Relaxed structures from a DFT study of atomic C adsorbed on Al-terminated RuAl(100)

They can include metastable forms and reference structures, such as a clean host or a free molecule. Learned potentials proposed many of the starting structures, and made any amorphous part.

A slab (Al48CRu36), relaxed in rev-vdW-DF2 with the first 48 atoms held:
85
Lattice="10.7907 0 0 -4.1503 9.9606 0 0 0 22.5" pbc="T T F"
Al 0 0 6
Al 4.15 0.83 6
Al 8.3 1.66 6
Al 1.66 2.49 6
Al 5.81 3.32 6
Al -0.83 4.15 6
Al 3.32 4.98 6
Al 7.471 5.81 6
Al 0.83 6.64 6
Al 4.98 7.471 6
Al -1.66 8.3 6
Al 2.49 9.131 6
Ru 2.075 0.415 7.496
Ru 6.225 1.245 7.496
Ru -0.415 2.075 7.496
Ru 3.735 2.905 7.496
Ru 7.886 3.735 7.496
Ru 1.245 4.565 7.496
Ru 5.395 5.395 7.496
Ru -1.245 6.225 7.496
Ru 2.905 7.056 7.496
Ru 7.055 7.886 7.496
Ru 0.415 8.716 7.496
Ru 4.565 9.546 7.496
Al 0 0 8.993
Al 4.15 0.83 8.993
Al 8.3 1.66 8.993
Al 1.66 2.49 8.993
Al 5.81 3.32 8.993
Al -0.83 4.15 8.993
Al 3.32 4.98 8.993
Al 7.471 5.81 8.993
Al 0.83 6.64 8.993
Al 4.98 7.471 8.993
Al -1.66 8.3 8.993
Al 2.49 9.131 8.993
Ru 2.075 0.415 10.489
Ru 6.225 1.245 10.489
Ru -0.415 2.075 10.489
Ru 3.735 2.905 10.489
Ru 7.886 3.735 10.489
Ru 1.245 4.565 10.489
Ru 5.395 5.395 10.489
Ru -1.245 6.225 10.489
Ru 2.905 7.056 10.489
Ru 7.055 7.886 10.489
Ru 0.415 8.716 10.489
Ru 4.565 9.546 10.489
Al 0 0.025 11.996
Al 4.141 0.832 11.979
Al 8.31 1.658 11.979
Al 1.66 2.465 11.996
Al 5.805 3.328 11.979
Al -0.814 4.092 11.961
Al 3.343 4.99 11.996
Al 7.41 5.803 11.961
Al 0.89 6.648 11.961
Al 4.957 7.461 11.996
Al -1.676 8.359 11.961
Al 2.496 9.123 11.979
Ru -1.245 6.225 13.238
Ru 6.225 1.245 13.531
Ru 3.742 2.901 13.544
Ru 7.901 3.759 13.512
Ru 1.233 4.574 13.519
Ru 7.068 7.877 13.519
Ru 0.399 8.691 13.512
Ru 4.559 9.55 13.544
Ru 2.081 0.374 13.601
Ru -0.421 2.116 13.601
Ru 5.436 5.406 13.601
Ru 2.865 7.045 13.601
Al 4.158 0.801 14.805
Al 8.293 1.689 14.805
Al 1.664 2.5 14.81
Al 5.84 3.324 14.805
Al 3.313 4.973 14.81
Al 4.988 7.478 14.81
Al 2.46 9.126 14.805
Al 6.636 9.951 14.81
Al -0.865 4.33 14.918
Al 7.65 5.848 14.918
Al 0.65 6.603 14.918
Al -1.626 8.12 14.918
C -1.245 6.225 15.633

A slab (Al48CRu36), relaxed in rev-vdW-DF2 with the first 48 atoms held:
85
Lattice="10.7907 0 0 -4.1503 9.9606 0 0 0 22.5" pbc="T T F"
Al 0 0 6
Al 4.15 0.83 6
Al 8.3 1.66 6
Al 1.66 2.49 6
Al 5.81 3.32 6
Al -0.83 4.15 6
Al 3.32 4.98 6
Al 7.471 5.81 6
Al 0.83 6.64 6
Al 4.98 7.471 6
Al -1.66 8.3 6
Al 2.49 9.131 6
Ru 2.075 0.415 7.496
Ru 6.225 1.245 7.496
Ru -0.415 2.075 7.496
Ru 3.735 2.905 7.496
Ru 7.886 3.735 7.496
Ru 1.245 4.565 7.496
Ru 5.395 5.395 7.496
Ru -1.245 6.225 7.496
Ru 2.905 7.056 7.496
Ru 7.055 7.886 7.496
Ru 0.415 8.716 7.496
Ru 4.565 9.546 7.496
Al 0 0 8.993
Al 4.15 0.83 8.993
Al 8.3 1.66 8.993
Al 1.66 2.49 8.993
Al 5.81 3.32 8.993
Al -0.83 4.15 8.993
Al 3.32 4.98 8.993
Al 7.471 5.81 8.993
Al 0.83 6.64 8.993
Al 4.98 7.471 8.993
Al -1.66 8.3 8.993
Al 2.49 9.131 8.993
Ru 2.075 0.415 10.489
Ru 6.225 1.245 10.489
Ru -0.415 2.075 10.489
Ru 3.735 2.905 10.489
Ru 7.886 3.735 10.489
Ru 1.245 4.565 10.489
Ru 5.395 5.395 10.489
Ru -1.245 6.225 10.489
Ru 2.905 7.056 10.489
Ru 7.055 7.886 10.489
Ru 0.415 8.716 10.489
Ru 4.565 9.546 10.489
Al 0.001 0.002 12.005
Al 4.126 0.836 11.969
Al 8.325 1.653 11.969
Al 1.659 2.488 12.006
Al 5.82 3.316 11.953
Al -0.815 4.131 11.969
Al 3.321 4.981 11.954
Al 7.478 5.803 11.953
Al 0.823 6.648 11.953
Al 4.98 7.469 11.954
Al -1.675 8.321 11.969
Al 2.48 9.135 11.953
Ru 6.226 1.245 13.504
Ru 3.752 2.918 13.523
Ru 7.912 3.718 13.522
Ru 1.251 4.584 13.524
Ru 5.413 5.384 13.501
Ru -1.245 6.225 13.504
Ru 2.888 7.067 13.499
Ru 7.05 7.866 13.523
Ru 0.389 8.733 13.524
Ru 4.549 9.533 13.524
Ru 2.016 0.454 13.628
Ru -0.356 2.036 13.627
Al 4.16 0.853 14.77
Al 8.292 1.637 14.77
Al 5.827 3.317 14.775
Al -0.812 4.168 14.77
Al 3.352 5.028 14.77
Al 7.479 5.796 14.775
Al 0.822 6.654 14.776
Al 4.949 7.423 14.77
Al -1.678 8.283 14.77
Al 2.474 9.133 14.776
Al 1.846 2.765 15.035
Al 6.457 9.686 15.032
C 0.829 1.246 15.348
